Relaxed structures from a DFT study of the asymmetric 48.6° grain boundary (2 -5 0)/(-14 -1 8) (Σ87) in L12 Al3Sc

They can include metastable forms and reference structures, such as a clean host or a free molecule. Learned potentials proposed many of the starting structures, and made any amorphous part.

A form of the boundary (378 Al and 126 Sc atoms), relaxed in r2SCAN:
504
Lattice="12.2598 0 -0.0017 0 22.0071 0.0093 -0.6792 -4.0184 32.8356" pbc="T T T"
Al 6.13 0 0
Al 10.225 0.002 0.011
Sc 4.09 11.004 0.008
Al 8.175 17.449 0.332
Al -0.001 17.452 0.339
Al 2.045 6.451 0.425
Al 6.128 6.453 0.415
Al 10.209 6.452 0.418
Al 4.088 17.451 0.352
Al 6.128 12.89 0.741
Al 10.216 12.891 0.731
Sc 0.002 1.904 0.787
Sc 4.078 1.899 0.779
Sc 8.177 1.897 0.776
Al 2.048 12.889 0.751
Al 6.123 19.348 1.111
Al 2.042 19.356 1.125
Al 10.222 19.358 1.119
Al -0.006 8.35 1.175
Al 4.093 8.359 1.189
Al 8.167 8.353 1.174
Al 6.126 3.798 1.542
Al 10.21 3.8 1.538
Sc 0.008 14.789 1.47
Sc 4.089 14.781 1.47
Sc 8.167 14.78 1.464
Al 2.043 3.794 1.583
Al 2.052 10.242 1.931
Al 10.211 10.247 1.915
Al 6.126 10.252 1.927
Al -0.003 21.251 1.916
Al 4.079 21.251 1.904
Al 8.186 21.253 1.889
Al 2.048 16.688 2.242
Al 6.123 16.696 2.225
Al 10.217 16.687 2.219
Sc 0.007 5.704 2.307
Sc 4.09 5.707 2.326
Sc 8.151 5.694 2.316
Al 8.168 12.128 2.64
Al 2.035 1.103 2.653
Al 6.12 1.136 2.673
Al 10.235 1.138 2.689
Al 0.01 12.13 2.653
Al 4.089 12.137 2.682
Sc 0.01 18.586 3.001
Sc 4.064 18.595 3.033
Sc 8.183 18.602 2.987
Al 2.053 7.587 3.115
Al 6.12 7.597 3.101
Al 10.212 7.574 3.095
Al 8.157 3.029 3.424
Al 2.059 14.029 3.398
Al 6.12 14.011 3.393
Al 10.218 14.023 3.352
Al 4.116 3.049 3.466
Al -0.038 3.063 3.496
Al 6.117 20.505 3.737
Sc -0.002 9.473 3.828
Sc 8.162 9.489 3.837
Al 2.023 20.485 3.811
Al 10.249 20.497 3.831
Sc 4.094 9.486 3.863
Al 0.012 15.935 4.109
Al 4.088 15.9 4.079
Al 8.166 15.927 4.091
Al 6.078 4.93 4.243
Al 10.234 4.888 4.182
Al 2.051 4.974 4.265
Sc 0.006 0.415 4.629
Sc 4.038 0.382 4.609
Sc 8.214 0.396 4.551
Al 2.054 11.371 4.606
Al 6.122 11.38 4.607
Al 10.224 11.377 4.573
Al 6.139 17.88 4.85
Al 10.219 17.847 4.858
Al 2.045 2.401 5.04
Al 0.016 6.788 5.023
Al 8.125 6.843 4.985
Al 2.016 17.886 4.999
Al 4.107 6.825 5.077
Al 6.091 2.254 5.336
Sc 0.001 13.307 5.266
Sc 8.168 13.275 5.26
Al 10.213 2.281 5.403
Sc 4.116 13.273 5.401
Al 8.154 19.767 5.624
Al 10.215 8.742 5.729
Al 2.053 8.733 5.775
Al 6.14 8.747 5.825
Al -0.007 19.737 5.777
Al 4.065 19.74 5.799
Al 10.192 15.163 5.928
Sc 8.092 4.179 6.025
Al 6.186 15.139 6.032
Al 2.056 15.182 6.061
Al 6.186 -0.465 6.275
Sc 4.038 4.093 6.31
Sc 0.151 4.053 6.399
Al 1.986 -0.652 6.5
Al -0.016 10.602 6.51
Al 8.14 10.683 6.508
Al 10.181 6.054 6.585
Al 4.119 10.637 6.623
Sc 4.184 16.982 6.59
Al 10.274 -0.316 6.666
Sc -0.054 16.986 6.724
Sc 8.122 17.133 6.657
Al 2.076 6.212 6.788
Al 6.137 6.075 6.977
Al 1.926 12.512 7.14
Al 7.96 1.559 7.2
Al 10.233 12.592 7.175
Al 10.112 19.116 7.416
Al 2.336 1.801 7.478
Al 6.191 12.519 7.578
Sc 8.268 7.945 7.704
Sc 12.079 7.833 7.811
Sc 4.216 8.002 7.841
Al 9.986 3.379 7.894
Al 8.185 14.403 7.894
Al 11.958 1.388 8.048
Al 4.119 14.491 8.01
Al 5.836 18.966 7.966
Al 0.091 14.383 8.095
Sc 1.98 18.872 8.065
Al 6.319 3.56 8.17
Al 10.166 10.149 8.202
Sc 4.314 -0.33 8.257
Al 2.026 9.799 8.254
Sc 7.975 20.907 8.317
Al 10.097 16.149 8.386
Al 2.23 4.476 8.657
Al 6.367 16.282 8.669
Al 10.013 5.939 9.124
Al 7.552 10.535 9.14
Al 1.66 -0.534 9.207
Al 3.835 16.899 9.233
Al 9.402 1.147 9.316
Al 4.295 2.501 9.295
Sc 3.5 12.012 9.279
Al 11.528 18.222 9.313
Sc 0.164 11.633 9.355
Al 11.955 4.106 9.515
Al 7.357 5.648 9.521
Al 10.249 13.725 9.632
Al 1.151 16.419 9.558
Al 2.199 7.17 9.725
Sc 8.498 18.127 9.845
Sc 11.19 -0.974 9.94
Al 6.512 0.854 9.908
Al 9.995 8.501 10.126
Al 5.132 9.974 10.083
Al 3.769 19.571 10.089
Al 7.607 13.156 10.233
Sc 1.661 2.144 10.299
Sc 4.465 5.258 10.321
Al 9.222 3.694 10.45
Al 3.134 14.613 10.547
Al 12.003 6.779 10.704
Sc 7.155 8.221 10.854
Al 2.313 9.798 10.902
Al 10.498 16.201 10.875
Al 5.787 17.652 10.904
Al 1.092 19.263 10.907
Al 3.768 0.261 11.018
Al 8.603 -1.287 11.061
Al 6.527 3.34 11.095
Sc 9.771 11.281 11.092
Al 11.26 1.786 11.185
Al 5.134 12.86 11.339
Sc 0.305 14.283 11.347
Al 1.736 4.875 11.405
Al 4.355 7.864 11.528
Al 7.757 15.783 11.466
Al 9.198 6.328 11.672
Sc 5.866 20.419 11.737
Al 11.964 9.435 11.768
Sc 3.02 17.323 11.775
Al 10.553 18.85 11.826
Al 1 -0.127 11.95
Al 7.105 10.88 11.988
Al 2.341 12.379 12.005
Sc 8.527 1.421 12.068
Al 3.781 2.965 12.09
Al 9.84 13.916 12.324
Sc 11.287 4.459 12.355
Al 6.464 5.959 12.366
Al 5.103 15.442 12.421
Al 0.306 16.948 12.513
Sc 1.72 7.513 12.654
Al 7.826 18.474 12.65
Al 10.58 -0.502 12.837
Al 9.188 9.016 12.753
Al 3.108 20.017 12.775
Al 5.805 1.061 12.87
Sc 4.395 10.501 12.866
Al 11.916 11.994 12.911
Al 1.043 2.561 13.076
Al 8.537 4.071 13.204
Sc 7.144 13.533 13.174
Al 3.771 5.599 13.253
Al 2.364 15.038 13.288
Al 11.25 7.137 13.469
Sc 9.837 16.582 13.516
Al 6.453 8.606 13.613
Al 5.115 18.107 13.565
Al 7.835 -0.862 13.721
Sc 0.356 19.6 13.668
Sc 3.09 0.681 13.811
Al 1.687 10.144 13.762
Al 9.178 11.644 13.892
Al 10.575 2.174 13.961
Sc 5.813 3.707 14.022
Al 4.414 13.171 14.043
Al 1.036 5.222 14.232
Al 11.899 14.67 14.167
Al 7.111 16.198 14.306
Sc 8.513 6.723 14.367
Al 3.759 8.251 14.494
Al 2.378 17.72 14.467
Al 5.134 -1.225 14.602
Sc 11.232 9.765 14.644
Al 9.872 19.248 14.552
Al 0.356 0.28 14.727
Al 7.838 1.803 14.826
Al 6.454 11.268 14.798
Al 3.089 3.332 14.942
Sc 1.689 12.782 14.881
Al 10.572 4.838 15.136
Al 9.16 14.301 15.094
Al 5.795 6.346 15.232
Sc 4.402 15.826 15.235
Al 11.914 17.336 15.332
Al 1.019 7.872 15.403
Sc 7.144 18.854 15.431
Al 2.399 -1.616 15.523
Al 8.503 9.372 15.545
Sc 9.875 -0.1 15.623
Al 5.125 1.429 15.709
Al 3.741 10.907 15.666
Al 11.225 12.41 15.792
Sc 0.364 2.942 15.864
Al 7.844 4.459 15.994
Al 6.442 13.917 15.973
Sc 3.074 5.979 16.115
Al 1.684 15.429 16.089
Al 9.167 16.957 16.241
Al 10.563 7.481 16.284
Al 4.427 18.486 16.326
Al 11.918 -2.002 16.417
Sc 5.788 9.001 16.419
Al 7.149 -0.484 16.511
Al 2.409 1.045 16.597
Al 1.013 10.522 16.553
Al 9.892 2.573 16.748
Sc 8.502 12.023 16.723
Al 3.732 13.543 16.843
Al 5.134 4.086 16.864
Al 0.351 5.592 17.045
Sc 11.212 15.061 16.973
Al 6.451 16.573 17.128
Al 7.835 7.096 17.172
Sc 1.701 18.102 17.214
Al 3.073 8.63 17.292
Al 9.177 19.619 17.314
Sc 4.432 -0.851 17.406
Al 10.557 10.131 17.434
Al -0.338 0.666 17.506
Sc 7.174 2.176 17.602
Al 5.781 11.657 17.605
Al 2.416 3.702 17.743
Al 1.004 13.164 17.702
Al 8.487 14.671 17.895
Sc 9.886 5.22 17.957
Al 5.122 6.735 18.039
Al 3.738 16.199 18.011
Al 11.22 17.723 18.11
Sc 0.344 8.237 18.193
Al 6.442 19.227 18.235
Al 1.704 -1.246 18.285
Al 7.817 9.752 18.343
Al 9.198 0.282 18.371
Al 4.465 1.805 18.531
Sc 3.063 11.279 18.47
Al 10.54 12.78 18.605
Al -0.323 3.333 18.671
Al 7.162 4.832 18.794
Sc 5.763 14.296 18.815
Al 2.398 6.359 18.945
Al 1.001 15.829 18.877
Sc 8.486 17.322 19.027
Al 9.889 7.858 19.076
Al 3.741 18.865 19.116
Sc 11.22 -1.597 19.169
Al 5.123 9.397 19.224
Al 6.461 -0.104 19.272
Sc 1.739 1.42 19.321
Al 0.326 10.866 19.368
Al 9.212 2.964 19.55
Al 7.804 12.403 19.584
Al 3.039 13.931 19.633
Sc 4.432 4.469 19.664
Al 10.533 15.442 19.761
Al -0.34 6.009 19.926
Sc 7.181 7.502 19.971
Al 5.771 16.942 19.967
Al 0.996 18.505 20
Al 8.468 -2.014 20.062
Al 2.388 8.987 20.085
Al 3.75 -0.471 20.187
Sc 9.856 10.489 20.183
Al 11.27 1.055 20.324
Al 6.473 2.56 20.416
Al 1.735 4.087 20.513
Al 5.112 12.044 20.472
Sc 0.289 13.543 20.483
Al 7.795 15.038 20.748
Al 9.234 5.624 20.832
Al 4.471 7.123 20.849
Sc 3.049 16.581 20.77
Al 10.576 18.129 20.887
Al 1.023 -0.847 21.011
Sc 5.71 -2.417 21.101
Sc 8.556 0.679 21.062
Al -0.388 8.567 21.069
Al 2.378 11.674 21.166
Al 7.221 10.139 21.31
Al 3.819 2.22 21.371
Al 9.84 13.128 21.432
Sc 11.271 3.72 21.491
Al 6.442 5.142 21.498
Sc 1.805 6.722 21.745
Al 5.049 14.662 21.742
Al 0.316 16.217 21.653
Al 7.808 17.741 21.819
Al 2.972 19.289 21.776
Al 10.484 -1.26 21.931
Al 5.789 0.35 21.933
Al 9.263 8.205 21.935
Al 1.078 1.802 21.962
Sc 4.421 9.781 21.983
Al -0.427 11.224 22.133
Al 8.442 3.389 22.29
Al 2.354 14.309 22.387
Sc 7.111 12.745 22.516
Sc 9.915 15.859 22.539
Al 3.969 4.846 22.604
Al 7.807 -1.569 22.748
Al 1.581 9.502 22.711
Al 6.444 8.029 22.754
Al 5.064 17.149 22.929
Sc 0.386 18.977 22.897
Sc 3.078 -0.125 22.992
Al 9.377 10.832 23.112
Al 1.327 4.278 23.206
Al 10.424 1.584 23.279
Al 4.219 12.354 23.316
Al -0.379 13.896 23.322
Al 0.048 -0.219 23.524
Sc 11.412 6.369 23.482
Al 7.281 15.502 23.542
Al 2.174 16.856 23.522
Al 7.741 1.104 23.604
Sc 8.076 5.99 23.558
Al 9.916 18.537 23.631
Al 4.024 7.468 23.698
Al 1.563 12.064 23.713
Al 5.209 1.721 24.168
Al 9.346 13.527 24.18
Sc 3.601 -2.905 24.52
Al 1.479 1.854 24.451
Al 1.41 7.854 24.635
Al 9.55 8.204 24.583
Sc 7.262 18.333 24.58
Al 11.485 3.62 24.742
Al 5.257 14.443 24.667
Sc 9.596 -0.869 24.772
Al 7.457 3.512 24.828
Al -0.382 16.615 24.79
Al 5.739 -0.964 24.872
Al 3.391 3.6 24.943
Al 1.59 14.624 24.943
Sc 7.359 10.001 24.997
Sc -0.503 10.17 25.027
Sc 3.308 10.058 25.133
Al 5.385 5.484 25.259
Al 1.464 -1.114 25.421
Al 9.24 16.201 25.359
Al 3.616 16.444 25.637
Al 1.342 5.411 25.662
Al 9.65 5.491 25.697
Al 5.439 11.927 25.86
Al 9.5 11.79 26.049
Sc 11.63 1.017 26.114
Sc 3.453 0.869 26.18
Sc 7.392 1.02 26.247
Al 7.457 7.366 26.214
Al 1.302 18.319 26.171
Al 3.436 7.32 26.33
Al 11.592 7.401 26.327
Al 1.395 11.949 26.252
Al 9.59 18.655 26.337
Sc 11.425 13.949 26.439
Sc 7.538 13.91 26.527
Al 5.39 18.468 26.562
Al 9.52 2.82 26.776
Al 5.389 2.864 26.806
Sc 3.484 13.824 26.812
Al 1.384 2.84 26.909
Al 7.511 -1.737 27.038
Al 5.435 9.256 27.013
Al 11.583 -1.735 27.06
Al 1.361 9.261 27.108
Al 9.523 9.27 27.062
Al 3.422 -1.765 27.214
Sc 7.46 4.729 27.436
Al 1.363 15.722 27.434
Al 5.485 15.749 27.501
Sc 3.408 4.727 27.578
Sc 11.575 4.696 27.571
Al 9.56 0.117 27.838
Al 7.468 11.177 27.76
Al 11.56 11.214 27.814
Al 9.531 15.601 27.797
Al 3.451 11.16 27.852
Al 5.437 0.122 27.988
Al 1.357 0.155 27.979
Al 5.454 6.623 28.23
Al 9.522 6.632 28.231
Sc 7.538 17.62 28.228
Sc 11.57 17.588 28.208
Al 1.352 6.626 28.264
Sc 3.361 17.606 28.286
Al 9.525 13.028 28.572
Al 5.498 13.072 28.594
Al 3.41 2.075 28.746
Al 11.564 2.067 28.728
Al 1.342 13.115 28.655
Al 7.488 2.103 28.759
Al 1.327 -2.494 29.007
Al 9.553 -2.482 29.026
Sc 3.414 8.513 29
Sc 7.482 8.517 28.974
Sc 11.578 8.529 29.009
Al 5.459 -2.502 29.101
Al 11.614 14.939 29.342
Al 5.456 3.992 29.444
Al 9.517 3.974 29.44
Al 3.419 14.974 29.413
Al 7.46 14.953 29.371
Al 1.358 3.98 29.486
Al 1.364 10.428 29.742
Al 5.456 10.405 29.736
Al 9.523 10.416 29.722
Sc 7.512 -0.592 29.804
Sc 11.566 -0.584 29.836
Sc 3.393 -0.599 29.851
Al 1.34 16.865 30.148
Al 3.408 5.874 30.197
Al 7.487 5.866 30.155
Al 11.566 5.873 30.184
Al 5.456 16.866 30.164
Al 9.541 16.9 30.185
Sc 3.425 12.308 30.522
Sc 7.486 12.295 30.511
Sc 11.569 12.299 30.531
Al 1.359 1.316 30.618
Al 5.452 1.306 30.612
Al 9.528 1.315 30.595
Al 3.39 -3.25 30.949
Al 7.497 -3.248 30.933
Al 11.579 -3.249 30.922
Al 1.365 7.755 30.922
Al 5.45 7.75 30.911
Al 9.524 7.761 30.907
Al 1.366 14.203 31.299
Al 5.45 14.205 31.295
Al 9.533 14.209 31.255
Sc 3.408 3.222 31.373
Sc 7.487 3.221 31.368
Sc 11.568 3.214 31.367
Al 7.483 9.643 31.648
Al 1.353 -1.355 31.719
Al 9.534 -1.354 31.712
Al 5.453 -1.346 31.727
Al 3.409 9.65 31.664
Al 11.582 9.652 31.662
Al 1.36 5.112 32.106
Al 5.448 5.113 32.096
Al 9.528 5.113 32.086
Sc 3.399 16.106 32.061
Sc 7.498 16.104 32.058
Sc 11.574 16.099 32.051
Al 5.448 11.55 32.422
Al 1.367 11.551 32.42
Al 9.531 11.552 32.412
Al 3.401 0.553 32.506
Al 7.488 0.552 32.485
Al 11.577 0.551 32.498
Al 1.351 -4.007 32.817
Sc -0.679 6.985 32.836
Sc 7.485 6.999 32.83
